Relaxed point defects in AlNbO4 (C2/m)

Each is one defect in a periodic cell, named by the atoms that it adds and removes. Nearby atoms may have rearranged, and its site needn't be the most stable one. Unless it was free, the lattice is the bulk crystal's, which may come from another functional.

Cr in place of one Al atom (Al15CrNb16O64, charge +3), loosely relaxed in r2SCAN:
96
Lattice="1.9789 7.5327 -6.1728 1.9789 -7.5327 -6.1728 -10.1562 0 -6.1743" pbc="T T T"
Cr -4.433 -0.001 -16.623
O -6.14 -0.003 -16.287
O -4.257 0.001 -14.539
Al -3.91 -1.89 -14.3
Al -3.911 1.886 -14.299
O -5.836 -1.87 -14.18
O 0.218 0 -14.188
O -5.837 1.869 -14.182
Nb -6.404 -3.749 -13.964
Nb -6.403 3.749 -13.964
Nb -6.401 0 -13.917
O -3.746 -1.914 -12.509
O 2.316 -0.001 -12.536
O -3.747 1.914 -12.509
O -6.562 -3.767 -12.157
O -0.471 -1.891 -12.161
O -0.472 1.888 -12.162
O -6.56 3.766 -12.157
O -6.583 0 -12.131
Nb 2.087 -0.002 -10.752
Nb -3.846 -5.626 -10.715
Nb -3.89 -1.892 -10.704
Nb -3.89 1.89 -10.703
Nb -3.845 5.624 -10.715
O -4.513 -3.803 -10.517
O 1.633 -1.878 -10.525
O -4.424 -0.001 -10.538
O 1.633 1.876 -10.526
O -4.511 3.801 -10.516
Al -6.406 -3.656 -10.352
Al -6.404 3.66 -10.352
Al -0.305 -1.912 -10.343
Al -6.331 0 -10.334
Al -0.305 1.91 -10.343
O 0.053 -0.001 -10.177
O -6.091 -5.781 -10.139
O -2.094 -5.646 -10.122
O 0.061 -3.775 -10.144
O -8.192 -3.749 -10.08
O -6.034 -1.857 -10.12
O -2.117 -1.909 -10.104
O -6.034 1.857 -10.12
O -2.117 1.907 -10.104
O -8.191 3.75 -10.079
O 0.061 3.773 -10.144
O -2.094 5.645 -10.122
O -6.089 5.776 -10.134
O -8.189 0 -10.049
O -4.093 -5.669 -8.465
O 2.015 -0.001 -8.463
O -4.091 5.668 -8.463
O -0.18 -5.657 -8.389
O -6.247 -3.783 -8.421
O 1.99 -3.763 -8.422
O -4.069 -1.897 -8.429
O -0.165 -1.881 -8.403
O -6.219 0 -8.397
O -4.069 1.895 -8.428
O -0.165 1.879 -8.403
O -6.246 3.782 -8.419
O 1.99 3.761 -8.422
O -0.18 5.655 -8.389
Al 0.167 -3.768 -8.184
Al -5.869 -1.885 -8.16
Al 0.173 -0.001 -8.204
Al -5.869 1.885 -8.161
Al 0.167 3.766 -8.184
O -1.749 -3.772 -8.014
Nb -8.344 -0.001 -7.994
O -1.736 -0.001 -8.026
O -1.748 3.77 -8.014
O -7.81 -1.863 -7.92
O -7.812 1.862 -7.917
Nb -2.302 -5.645 -7.784
Nb -2.283 -1.882 -7.786
Nb -2.283 1.882 -7.786
Nb -2.3 5.644 -7.783
O 0.343 -3.762 -6.365
O 0.375 -0.001 -6.386
O 0.343 3.761 -6.365
O -5.713 -1.86 -6.346
O -5.713 1.86 -6.346
O -2.416 -1.876 -5.985
O -2.416 1.873 -5.985
O -8.54 -0.005 -5.918
Nb 0.185 -3.763 -4.571
Nb 0.159 -0.002 -4.609
Nb 0.186 3.76 -4.57
O -0.332 -1.874 -4.332
O -6.461 -0.001 -4.346
O -0.331 1.872 -4.332
Al -2.252 -1.891 -4.17
Al -2.252 1.89 -4.17
O -1.905 -0.001 -3.977
O 0.01 -0.001 -2.197
Al -1.838 -0.001 -2.022

Cr in place of one Al atom (Al15CrNb16O64, charge -1, atomic moments summing to 1.8 μB), relaxed in r2SCAN:
96
Lattice="1.9789 7.5327 -6.1728 1.9789 -7.5327 -6.1728 -10.1562 0 -6.1743" pbc="T T T"
Cr -4.363 -0.001 -16.513
O -6.253 -0.001 -16.271
O -4.246 -0.001 -14.509
Al -3.917 -1.897 -14.346
Al -3.917 1.896 -14.346
O -5.835 -1.883 -14.196
O 0.222 -0.001 -14.196
O -5.835 1.881 -14.196
Nb -6.376 -3.768 -13.968
Nb -6.384 0 -13.97
Nb -6.376 3.767 -13.967
O -3.75 -1.893 -12.537
O 2.305 0 -12.547
O -3.75 1.893 -12.537
O -6.528 -3.759 -12.156
O -0.466 -1.882 -12.16
O -6.534 -0.001 -12.16
O -0.466 1.879 -12.16
O -6.528 3.756 -12.156
Nb -3.907 -5.635 -10.73
Nb -3.899 -1.878 -10.726
Nb 2.139 -0.001 -10.739
Nb -3.899 1.877 -10.726
Nb -3.907 5.632 -10.73
O -4.439 -3.747 -10.497
O 1.616 -1.89 -10.51
O -4.451 -0.001 -10.512
O 1.616 1.888 -10.51
O -4.439 3.745 -10.497
Al -6.365 -3.736 -10.342
Al -0.302 -1.887 -10.342
Al -6.367 -0.001 -10.346
Al -0.302 1.886 -10.342
Al -6.365 3.734 -10.341
O -6.008 -5.601 -10.123
O -2.12 -5.629 -10.093
O -8.185 -3.762 -10.106
O 0.038 -3.766 -10.136
O -6.03 -1.875 -10.135
O -2.115 -1.876 -10.096
O -8.193 -0.001 -10.116
O 0.034 -0.001 -10.137
O -6.03 1.873 -10.135
O -2.115 1.875 -10.096
O -8.185 3.76 -10.105
O 0.038 3.765 -10.136
O -6.008 5.599 -10.123
O -2.12 5.627 -10.093
O -4.079 -5.639 -8.412
O -0.17 -5.65 -8.39
O -6.237 -3.757 -8.385
O 1.99 -3.769 -8.427
O -4.077 -1.872 -8.421
O -0.169 -1.883 -8.387
O -6.238 -0.001 -8.396
O 1.982 -0.001 -8.419
O -4.078 1.87 -8.421
O -0.169 1.882 -8.387
O -6.237 3.756 -8.385
O 1.99 3.768 -8.427
O -4.079 5.638 -8.413
O -0.17 5.649 -8.391
Al 0.173 -3.767 -8.182
Al -5.899 -1.878 -8.18
Al 0.167 -0.001 -8.186
Al -5.899 1.876 -8.18
Al 0.174 3.765 -8.182
O -1.746 -3.764 -8.006
O -7.819 -1.889 -8.024
O -1.749 -0.001 -8.01
O -7.819 1.888 -8.023
O -1.746 3.762 -8.006
Nb -2.295 -5.648 -7.799
Nb -2.294 -1.883 -7.794
Nb -8.364 -0.001 -7.839
Nb -2.294 1.883 -7.794
Nb -2.295 5.647 -7.799
O 0.342 -3.767 -6.364
O -5.732 -1.886 -6.369
O 0.333 0 -6.368
O -5.732 1.885 -6.368
O 0.342 3.766 -6.364
O -2.453 -1.884 -5.986
O -8.487 -0.002 -6.031
O -2.453 1.881 -5.986
Nb 0.186 -3.767 -4.554
Nb 0.173 -0.001 -4.563
Nb 0.186 3.765 -4.554
O -0.363 -1.885 -4.342
O -6.346 -0.001 -4.3
O -0.363 1.883 -4.342
Al -2.286 -1.888 -4.168
Al -2.286 1.887 -4.168
O -1.948 -0.001 -3.971
O -0.004 -0.001 -2.266
Al -1.815 -0.001 -2.019

Cr in place of one Al atom (Al15CrNb16O64, atomic moments summing to 2.7 μB), loosely relaxed in r2SCAN:
96
Lattice="1.9789 7.5327 -6.1728 1.9789 -7.5327 -6.1728 -10.1562 0 -6.1743" pbc="T T T"
Cr -4.368 -0.001 -16.513
O -6.253 0 -16.263
O -4.248 -0.001 -14.511
Al -3.917 -1.896 -14.35
Al -3.917 1.895 -14.35
O -5.836 -1.882 -14.188
O 0.221 -0.001 -14.191
O -5.836 1.881 -14.188
Nb -6.384 -3.766 -13.967
Nb -6.394 0 -13.966
Nb -6.385 3.766 -13.967
O -3.744 -1.892 -12.533
O 2.304 -0.001 -12.544
O -3.744 1.892 -12.533
O -6.53 -3.757 -12.162
O -0.464 -1.881 -12.159
O -6.535 -0.001 -12.162
O -0.465 1.879 -12.159
O -6.53 3.755 -12.162
Nb -3.893 -5.635 -10.73
Nb -3.891 -1.878 -10.73
Nb 2.144 -0.001 -10.74
Nb -3.891 1.876 -10.73
Nb -3.893 5.632 -10.73
O -4.44 -3.752 -10.511
O 1.617 -1.89 -10.51
O -4.445 -0.001 -10.52
O 1.617 1.888 -10.511
O -4.44 3.75 -10.51
Al -6.365 -3.737 -10.341
Al -0.297 -1.888 -10.337
Al -6.364 -0.001 -10.343
Al -0.297 1.886 -10.337
Al -6.365 3.735 -10.341
O -6.007 -5.605 -10.127
O -2.115 -5.634 -10.101
O -8.185 -3.761 -10.103
O 0.043 -3.768 -10.136
O -6.025 -1.875 -10.138
O -2.114 -1.879 -10.099
O -8.188 -0.001 -10.111
O 0.039 -0.001 -10.137
O -6.025 1.873 -10.138
O -2.114 1.878 -10.099
O -8.185 3.76 -10.103
O 0.042 3.766 -10.136
O -6.007 5.603 -10.127
O -2.116 5.632 -10.101
O -0.175 -5.651 -8.388
O -4.076 -5.645 -8.42
O -6.239 -3.758 -8.384
O 1.989 -3.77 -8.422
O -4.079 -1.875 -8.423
O -0.175 -1.885 -8.385
O -6.239 -0.001 -8.391
O 1.979 -0.001 -8.412
O -4.079 1.873 -8.422
O -0.175 1.883 -8.385
O -6.239 3.757 -8.384
O 1.989 3.768 -8.422
O -4.076 5.643 -8.42
O -0.175 5.649 -8.388
Al 0.168 -3.767 -8.183
Al -5.899 -1.878 -8.181
Al 0.162 -0.001 -8.184
Al -5.9 1.877 -8.181
Al 0.168 3.766 -8.183
O -1.752 -3.766 -8.006
O -7.819 -1.888 -8.017
O -1.754 -0.001 -8.007
O -7.819 1.886 -8.016
O -1.752 3.765 -8.005
Nb -2.299 -5.649 -7.791
Nb -2.3 -1.883 -7.791
Nb -8.37 0 -7.832
Nb -2.3 1.883 -7.791
Nb -2.299 5.648 -7.791
O 0.337 -3.768 -6.363
O -5.731 -1.89 -6.362
O 0.329 0 -6.365
O -5.731 1.889 -6.362
O 0.337 3.767 -6.363
O -2.448 -1.885 -5.987
O -8.512 -0.001 -6.036
O -2.448 1.882 -5.987
Nb 0.19 -3.768 -4.558
Nb 0.181 -0.001 -4.563
Nb 0.19 3.765 -4.558
O -0.36 -1.884 -4.344
O -6.358 -0.001 -4.333
O -0.36 1.882 -4.344
Al -2.276 -1.887 -4.167
Al -2.276 1.885 -4.167
O -1.943 -0.001 -3.971
O -0.002 -0.001 -2.266
Al -1.818 -0.001 -2.018

Cr in place of one Al atom (Al31CrNb32O128, charge +1, atomic moments summing to 1.8 μB), loosely relaxed in r2SCAN:
192
Lattice="12.1351 7.5327 0.0015 -12.1351 7.5327 -0.0015 8.1773 0 12.3471" pbc="T T T"
O 1.641 3.741 0.195
O -4.416 5.65 0.189
O 7.71 5.651 0.195
O -10.533 7.534 0.174
O 1.645 7.533 0.194
O -4.416 9.417 0.189
O 7.71 9.416 0.195
O 1.641 11.325 0.195
Nb -1.79 3.764 1.613
Nb -7.826 5.636 1.61
Nb 4.277 5.648 1.622
Nb -1.782 7.533 1.614
Nb 10.308 7.533 1.603
Nb -7.826 9.429 1.61
Nb 4.277 9.417 1.622
Nb -1.79 11.301 1.613
O 3.709 3.752 1.835
O -2.325 5.647 1.836
O 9.792 5.655 1.833
O -8.373 7.533 1.786
O 3.737 7.533 1.835
O -2.325 9.419 1.836
O 9.792 9.41 1.833
O 3.709 11.314 1.835
Al 1.797 3.807 2.007
Al 7.871 5.643 2.013
Al -4.239 5.651 2.007
Cr -10.337 7.533 1.969
Al 1.812 7.533 2.013
Al -4.239 9.415 2.007
Al 7.871 9.423 2.013
Al 1.797 11.259 2.007
O 2.157 1.838 2.229
O -0.009 3.749 2.246
O -3.911 3.769 2.212
O -6.061 5.645 2.235
O 6.053 5.64 2.246
O 2.148 5.656 2.214
O -3.907 7.533 2.209
O -0.006 7.533 2.248
O 8.214 7.533 2.208
O 12.112 7.533 2.246
O -6.061 9.42 2.235
O 2.148 9.41 2.214
O 6.053 9.425 2.246
O -3.911 11.297 2.212
O -0.009 11.317 2.246
O 2.157 13.228 2.229
O 4.099 1.874 3.911
O -1.97 3.757 3.927
O 1.939 3.757 3.946
O 4.095 5.642 3.926
O -1.967 7.533 3.926
O 10.162 7.533 3.926
O 4.095 9.423 3.926
O -1.97 11.308 3.927
O 1.939 11.309 3.946
O 4.099 13.191 3.911
O -4.132 5.649 3.961
O 7.999 5.651 3.961
O 1.936 7.533 3.965
O 14.081 7.533 3.986
O -4.132 9.416 3.961
O 7.999 9.415 3.961
Al 2.285 1.887 4.195
Al 8.343 3.768 4.166
Al 2.276 5.65 4.17
Al -3.788 7.533 4.156
Al 8.338 7.533 4.169
Al 2.276 9.416 4.17
Al 8.343 11.298 4.166
Al 2.285 13.178 4.195
O 0.363 1.874 4.343
O 6.422 3.763 4.338
O 0.356 5.643 4.338
O -5.71 7.533 4.331
O 6.418 7.533 4.337
O 0.356 9.422 4.338
O 6.422 11.303 4.338
O 0.363 13.192 4.343
Nb 5.88 1.882 4.561
Nb -0.194 3.762 4.558
Nb 5.874 5.648 4.561
Nb -0.189 7.533 4.556
Nb 11.931 7.533 4.576
Nb 5.874 9.417 4.561
Nb -0.194 11.304 4.558
Nb 5.88 13.184 4.561
O 2.454 1.882 5.998
O 8.511 3.765 5.985
O 2.443 5.639 5.986
O -3.624 7.532 5.976
O 8.512 7.532 5.987
O 2.443 9.425 5.986
O 8.511 11.299 5.985
O 2.454 13.182 5.998
O 5.726 1.882 6.363
O -0.339 3.761 6.363
O 5.733 5.648 6.364
O -0.342 7.534 6.359
O 11.786 7.534 6.376
O 5.733 9.418 6.364
O -0.339 11.306 6.362
O 5.726 13.186 6.363
Nb 2.296 1.883 7.805
Nb 8.365 3.766 7.79
Nb 2.301 5.648 7.793
Nb -3.781 7.533 7.777
Nb 8.367 7.532 7.793
Nb 2.301 9.417 7.792
Nb 8.365 11.299 7.79
Nb 2.296 13.182 7.805
O 7.817 1.88 8.005
O 1.748 3.766 8.012
O 7.822 5.648 8.01
O 1.753 7.533 8.002
O 13.882 7.533 8.016
O 7.822 9.417 8.01
O 1.748 11.3 8.012
O 7.817 13.186 8.004
Al 5.896 1.886 8.186
Al -0.171 3.767 8.185
Al 5.901 5.65 8.186
Al -0.163 7.533 8.175
Al 11.964 7.533 8.198
Al 5.901 9.416 8.186
Al -0.171 11.299 8.185
Al 5.896 13.18 8.186
O 4.077 1.883 8.428
O 6.242 3.766 8.386
O 10.143 3.758 8.429
O 4.08 5.648 8.42
O 12.303 5.649 8.395
O 0.169 5.651 8.386
O -5.898 7.533 8.377
O -1.992 7.533 8.432
O 6.243 7.533 8.386
O 10.144 7.533 8.43
O 0.169 9.415 8.386
O 4.08 9.418 8.42
O 12.303 9.416 8.395
O 6.242 11.3 8.386
O 10.143 11.307 8.429
O 4.077 13.182 8.428
O 6.026 1.881 10.136
O 8.187 3.761 10.105
O 12.086 3.764 10.139
O 6.027 5.648 10.137
O 14.251 5.648 10.108
O 2.121 5.651 10.099
O -3.954 7.533 10.094
O -0.043 7.533 10.131
O 8.186 7.533 10.104
O 12.088 7.533 10.148
O 2.121 9.414 10.099
O 6.027 9.418 10.137
O 14.251 9.418 10.108
O 8.187 11.304 10.105
O 12.086 11.302 10.139
O 6.026 13.185 10.136
Al 6.364 3.765 10.337
Al 0.304 5.647 10.331
Al 12.43 5.648 10.344
Al 6.365 7.533 10.337
Al 18.489 7.533 10.329
Al 0.304 9.418 10.331
Al 12.43 9.417 10.344
Al 6.364 11.301 10.336
O 4.446 3.765 10.516
O 10.508 5.645 10.524
O -1.621 5.662 10.525
O 4.447 7.533 10.513
O 16.576 7.533 10.517
O -1.621 9.403 10.525
O 10.508 9.42 10.524
O 4.446 11.3 10.516
Nb 9.963 3.767 10.733
Nb 16.032 5.648 10.737
Nb 3.9 5.651 10.731
Nb -2.169 7.533 10.667
Nb 9.962 7.533 10.736
Nb 3.9 9.415 10.731
Nb 16.032 9.417 10.737
Nb 9.963 11.298 10.733
O 6.535 3.76 12.158
O 0.479 5.638 12.153
O 12.595 5.639 12.166
O 6.537 7.532 12.158
O 18.663 7.532 12.153
O 0.478 9.425 12.153
O 12.595 9.425 12.166
O 6.535 11.304 12.159

Cr in place of one Al atom (Al31CrNb32O128, charge +2, atomic moments summing to 0.9 μB), loosely relaxed in r2SCAN:
192
Lattice="12.1351 7.5327 0.0015 -12.1351 7.5327 -0.0015 8.1773 0 12.3471" pbc="T T T"
O 1.625 3.746 0.193
O -4.417 5.648 0.184
O 7.709 5.645 0.19
O -10.564 7.533 0.243
O 1.638 7.534 0.191
O -4.416 9.419 0.184
O 7.709 9.422 0.19
O 1.626 11.323 0.193
Nb -1.795 3.767 1.61
Nb -7.823 5.616 1.62
Nb 4.28 5.655 1.617
Nb -1.782 7.533 1.608
Nb 10.315 7.533 1.611
Nb -7.823 9.45 1.619
Nb 4.28 9.41 1.617
Nb -1.794 11.299 1.61
O 3.698 3.75 1.819
O -2.328 5.649 1.832
O 9.797 5.655 1.828
O -8.428 7.533 1.807
O 3.739 7.533 1.826
O -2.328 9.417 1.832
O 9.797 9.411 1.828
O 3.699 11.316 1.82
Cr -10.311 7.534 1.878
Al 1.783 3.83 2.003
Al -4.236 5.65 2.001
Al 7.875 5.639 2.008
Al 1.806 7.533 2.01
Al -4.236 9.416 2.001
Al 7.875 9.427 2.008
Al 1.784 11.238 2.003
O 2.141 1.828 2.205
O -3.911 3.77 2.21
O -0.017 3.757 2.247
O -6.061 5.646 2.229
O 6.055 5.635 2.238
O 2.147 5.66 2.207
O -3.913 7.533 2.201
O 8.227 7.533 2.2
O 12.142 7.533 2.239
O -6.061 9.421 2.229
O 2.147 9.406 2.207
O 6.055 9.431 2.239
O -3.911 11.296 2.21
O -0.016 11.31 2.246
O 2.142 13.237 2.206
O -0.009 7.533 2.253
O 4.095 1.864 3.892
O -1.971 3.757 3.926
O 1.94 3.75 3.928
O 4.097 5.637 3.913
O -1.971 7.533 3.923
O 10.173 7.533 3.914
O 14.088 7.533 3.93
O 4.097 9.428 3.914
O -1.971 11.308 3.926
O 1.94 11.316 3.928
O 4.096 13.202 3.893
O -4.138 5.651 3.958
O 8 5.651 3.956
O 1.938 7.533 3.964
O -4.138 9.415 3.958
O 8 9.415 3.957
Al -3.794 7.533 4.135
Al 2.279 1.888 4.184
Al 8.342 3.768 4.164
Al 2.28 5.653 4.171
Al 8.342 7.533 4.167
Al 2.28 9.413 4.171
Al 8.342 11.298 4.164
Al 2.279 13.178 4.184
O 0.366 1.873 4.339
O 6.42 3.761 4.338
O 0.362 5.643 4.349
O -5.713 7.533 4.329
O 6.421 7.533 4.329
O 0.362 9.422 4.348
O 6.42 11.305 4.338
O 0.366 13.193 4.339
Nb 5.878 1.884 4.56
Nb -0.198 3.763 4.558
Nb 5.875 5.65 4.558
Nb -0.196 7.533 4.553
Nb 11.937 7.533 4.573
Nb 5.875 9.416 4.558
Nb -0.198 11.303 4.558
Nb 5.878 13.183 4.561
O 2.454 1.869 5.987
O 8.514 3.757 5.986
O 2.456 5.622 5.983
O -3.624 7.532 5.964
O 8.523 7.532 5.982
O 2.454 9.44 5.983
O 8.514 11.307 5.986
O 2.453 13.194 5.987
O 5.722 1.879 6.361
O -0.354 3.757 6.361
O 5.734 5.65 6.36
O -0.388 7.535 6.359
O 11.779 7.534 6.37
O 5.734 9.418 6.36
O -0.354 11.311 6.361
O 5.723 13.189 6.362
Nb -3.822 7.533 7.749
Nb 2.289 1.882 7.796
Nb 8.364 3.768 7.788
Nb 2.306 5.643 7.788
Nb 8.368 7.533 7.786
Nb 2.306 9.422 7.788
Nb 8.364 11.297 7.788
Nb 2.289 13.183 7.796
O 7.812 1.873 8.003
O 1.74 3.764 8.004
O 7.827 5.645 8.006
O 1.754 7.532 7.972
O 13.869 7.533 8.009
O 7.827 9.421 8.006
O 1.739 11.301 8.004
O 7.812 13.193 8.003
Al 5.885 1.898 8.185
Al -0.176 3.771 8.182
Al 5.902 5.652 8.182
Al -0.143 7.533 8.155
Al 11.958 7.533 8.197
Al 5.902 9.413 8.182
Al -0.176 11.294 8.181
Al 5.885 13.168 8.185
O 4.069 1.881 8.422
O 10.139 3.722 8.443
O 6.245 3.765 8.382
O 4.081 5.647 8.416
O 12.292 5.644 8.398
O 0.159 5.654 8.391
O -5.891 7.533 8.367
O 6.247 7.533 8.382
O 10.14 7.533 8.431
O 0.159 9.411 8.391
O 4.081 9.419 8.416
O 12.292 9.421 8.398
O 6.245 11.301 8.382
O 10.139 11.343 8.443
O 4.069 13.185 8.421
O -2.005 7.533 8.465
O 6.023 1.876 10.129
O 8.184 3.752 10.104
O 12.077 3.751 10.147
O 6.027 5.647 10.131
O 14.246 5.645 10.102
O 2.124 5.652 10.095
O -3.961 7.533 10.124
O -0.038 7.533 10.105
O 8.185 7.533 10.1
O 12.08 7.533 10.147
O 2.124 9.413 10.096
O 6.027 9.419 10.131
O 14.246 9.42 10.102
O 8.184 11.314 10.104
O 12.077 11.314 10.147
O 6.023 13.19 10.129
Al 6.36 3.764 10.335
Al 0.316 5.646 10.336
Al 12.427 5.647 10.34
Al 6.365 7.533 10.333
Al 18.464 7.533 10.334
Al 0.316 9.419 10.336
Al 12.427 9.418 10.34
Al 6.36 11.302 10.336
O 4.448 3.764 10.51
O 10.501 5.642 10.525
Nb -2.157 7.533 10.534
O 4.451 7.533 10.51
O 16.575 7.533 10.522
O 10.501 9.423 10.525
O 4.448 11.302 10.51
O -1.625 5.684 10.6
O -1.625 9.381 10.601
Nb 9.957 3.779 10.734
Nb 16.023 5.645 10.733
Nb 3.905 5.651 10.727
Nb 9.957 7.533 10.734
Nb 3.906 9.415 10.727
Nb 16.023 9.421 10.733
Nb 9.957 11.286 10.734
O 6.535 3.758 12.155
O 12.595 5.632 12.162
O 0.479 5.687 12.163
O 6.54 7.532 12.154
O 18.685 7.532 12.16
O 0.479 9.375 12.163
O 12.595 9.432 12.162
O 6.535 11.307 12.155

Ti in place of one Al atom (Al15Nb16O64Ti, charge -1, atomic moments summing to 1.8 μB), loosely relaxed in r2SCAN:
96
Lattice="1.9789 7.5327 -6.1728 1.9789 -7.5327 -6.1728 -10.1562 0 -6.1743" pbc="T T T"
Ti -4.43 0.006 -16.582
O -6.269 0.004 -16.258
O -4.251 0.005 -14.479
Al -3.918 -1.89 -14.325
Al -3.919 1.9 -14.325
O -5.833 -1.876 -14.18
O 0.209 0.006 -14.193
O -5.834 1.887 -14.18
Nb -6.382 -3.767 -13.957
Nb -6.396 0.006 -13.969
Nb -6.382 3.779 -13.957
O 2.308 0.006 -12.562
O -3.74 -1.897 -12.519
O -3.74 1.91 -12.519
O -6.542 0.005 -12.16
O -6.525 -3.749 -12.141
O -0.463 -1.872 -12.148
O -0.463 1.883 -12.148
O -6.525 3.759 -12.141
Nb 2.077 0.005 -10.761
Nb -3.903 -5.628 -10.719
Nb -3.895 -1.873 -10.714
Nb -3.895 1.883 -10.714
Nb -3.903 5.638 -10.719
O -4.434 -3.738 -10.484
O 1.606 -1.907 -10.474
O -4.45 0.005 -10.519
O 1.606 1.918 -10.474
O -4.434 3.748 -10.484
Al -6.366 -3.721 -10.328
Al -0.301 -1.895 -10.328
Al -6.367 0.006 -10.349
Al -0.301 1.906 -10.328
Al -6.366 3.732 -10.329
O -5.999 -5.589 -10.107
O -2.122 -5.61 -10.083
O -8.181 -3.759 -10.092
O 0.027 -3.768 -10.123
O -6.027 -1.867 -10.128
O -2.116 -1.876 -10.086
O -8.198 0.006 -10.133
O 0.014 0.005 -10.13
O -6.027 1.878 -10.129
O -2.116 1.888 -10.086
O -8.181 3.77 -10.092
O 0.027 3.779 -10.123
O -5.998 5.6 -10.107
O -2.122 5.622 -10.084
O -4.08 -5.634 -8.403
O -0.183 -5.646 -8.384
O -6.23 -3.752 -8.371
O 1.986 -3.778 -8.411
O -4.079 -1.861 -8.412
O -0.18 -1.879 -8.377
O -6.239 0.005 -8.404
O 1.972 0.006 -8.41
O -4.08 1.872 -8.412
O -0.181 1.891 -8.377
O -6.23 3.763 -8.371
O 1.986 3.79 -8.411
O -4.08 5.645 -8.403
O -0.183 5.658 -8.384
Al 0.171 -3.764 -8.169
Al -5.9 -1.873 -8.169
Al 0.16 0.006 -8.185
Al -5.901 1.883 -8.169
Al 0.171 3.776 -8.169
O -1.755 -3.757 -7.992
O -7.81 -1.895 -8.007
O -1.758 0.006 -8.004
O -7.811 1.905 -8.006
O -1.755 3.769 -7.992
Nb -8.376 0.005 -7.917
Nb -2.297 -5.642 -7.785
Nb -2.297 -1.877 -7.781
Nb -2.297 1.889 -7.781
Nb -2.297 5.654 -7.785
O 0.332 -3.761 -6.357
O -5.731 -1.873 -6.354
O 0.317 0.007 -6.376
O -5.731 1.884 -6.354
O 0.332 3.772 -6.358
O -8.532 0.004 -6.055
O -2.459 -1.875 -5.976
O -2.459 1.885 -5.976
Nb 0.156 0.006 -4.573
Nb 0.187 -3.764 -4.541
Nb 0.187 3.774 -4.541
O -0.372 -1.876 -4.337
O -6.318 0.005 -4.277
O -0.372 1.888 -4.335
Al -2.288 -1.884 -4.159
Al -2.289 1.895 -4.159
O -1.965 0.006 -3.974
O -0.019 0.005 -2.289
Al -1.827 0.006 -2.021

Ti in place of one Al atom (Al15Nb16O64Ti, atomic moments summing to 0.9 μB), loosely relaxed in r2SCAN:
96
Lattice="1.9789 7.5327 -6.1728 1.9789 -7.5327 -6.1728 -10.1562 0 -6.1743" pbc="T T T"
Ti -4.43 0.006 -16.577
O -6.283 0.005 -16.257
O -4.261 0.006 -14.478
Al -3.919 -1.888 -14.324
Al -3.919 1.899 -14.324
O -5.837 -1.874 -14.175
O 0.211 0.006 -14.191
O -5.838 1.885 -14.175
Nb -6.385 -3.764 -13.954
Nb -6.399 0.006 -13.95
Nb -6.384 3.776 -13.954
O -3.741 -1.897 -12.517
O 2.291 0.006 -12.544
O -3.742 1.909 -12.517
O -6.527 -3.759 -12.144
O -0.472 -1.873 -12.148
O -6.549 0.005 -12.15
O -0.47 1.884 -12.148
O -6.528 3.77 -12.144
Nb -3.888 -5.627 -10.719
Nb -3.895 -1.873 -10.715
Nb 2.085 0.005 -10.745
Nb -3.895 1.884 -10.714
Nb -3.888 5.637 -10.719
O -4.438 -3.746 -10.493
O 1.603 -1.888 -10.501
O -4.449 0.006 -10.519
O 1.604 1.899 -10.499
O -4.438 3.757 -10.493
Al -6.364 -3.725 -10.329
Al -0.309 -1.897 -10.327
Al -6.364 0.006 -10.34
Al -0.308 1.908 -10.326
Al -6.364 3.736 -10.329
O -6 -5.602 -10.107
O -2.115 -5.616 -10.092
O -8.183 -3.768 -10.094
O 0.036 -3.766 -10.126
O -6.025 -1.87 -10.129
O -2.119 -1.876 -10.084
O -8.197 0.007 -10.123
O 0.023 0.005 -10.136
O -6.026 1.881 -10.13
O -2.119 1.888 -10.084
O -8.183 3.778 -10.093
O 0.036 3.776 -10.125
O -6 5.613 -10.106
O -2.115 5.627 -10.092
O -4.079 -5.643 -8.408
O -0.179 -5.647 -8.38
O -6.236 -3.756 -8.373
O 1.987 -3.764 -8.417
O -4.082 -1.865 -8.409
O -0.178 -1.878 -8.378
O -6.242 0.006 -8.399
O 1.974 0.005 -8.415
O -4.082 1.876 -8.409
O -0.178 1.89 -8.378
O -6.236 3.766 -8.373
O 1.987 3.775 -8.418
O -4.079 5.653 -8.409
O -0.179 5.658 -8.38
Al 0.17 -3.763 -8.17
Al -5.902 -1.875 -8.171
Al 0.159 0.006 -8.182
Al -5.902 1.886 -8.171
Al 0.17 3.774 -8.17
O -1.753 -3.76 -7.992
O -7.816 -1.892 -8.015
O -1.757 0.006 -8.002
O -7.816 1.904 -8.012
O -1.752 3.771 -7.991
Nb -8.376 0.006 -7.903
Nb -2.301 -5.641 -7.781
Nb -2.3 -1.878 -7.781
Nb -2.3 1.889 -7.781
Nb -2.301 5.653 -7.781
O 0.337 -3.764 -6.352
O -5.739 -1.873 -6.352
O 0.324 0.006 -6.369
O -5.738 1.884 -6.352
O 0.338 3.775 -6.352
O -8.539 0.004 -6.057
O -2.449 -1.877 -5.977
O -2.45 1.887 -5.977
Nb 0.165 0.005 -4.571
Nb 0.191 -3.761 -4.544
Nb 0.191 3.771 -4.544
O -0.361 -1.879 -4.336
O -6.339 0.005 -4.307
O -0.362 1.89 -4.337
Al -2.278 -1.885 -4.158
Al -2.279 1.895 -4.158
O -1.952 0.005 -3.972
O -0.017 0.005 -2.277
Al -1.828 0.006 -2.019
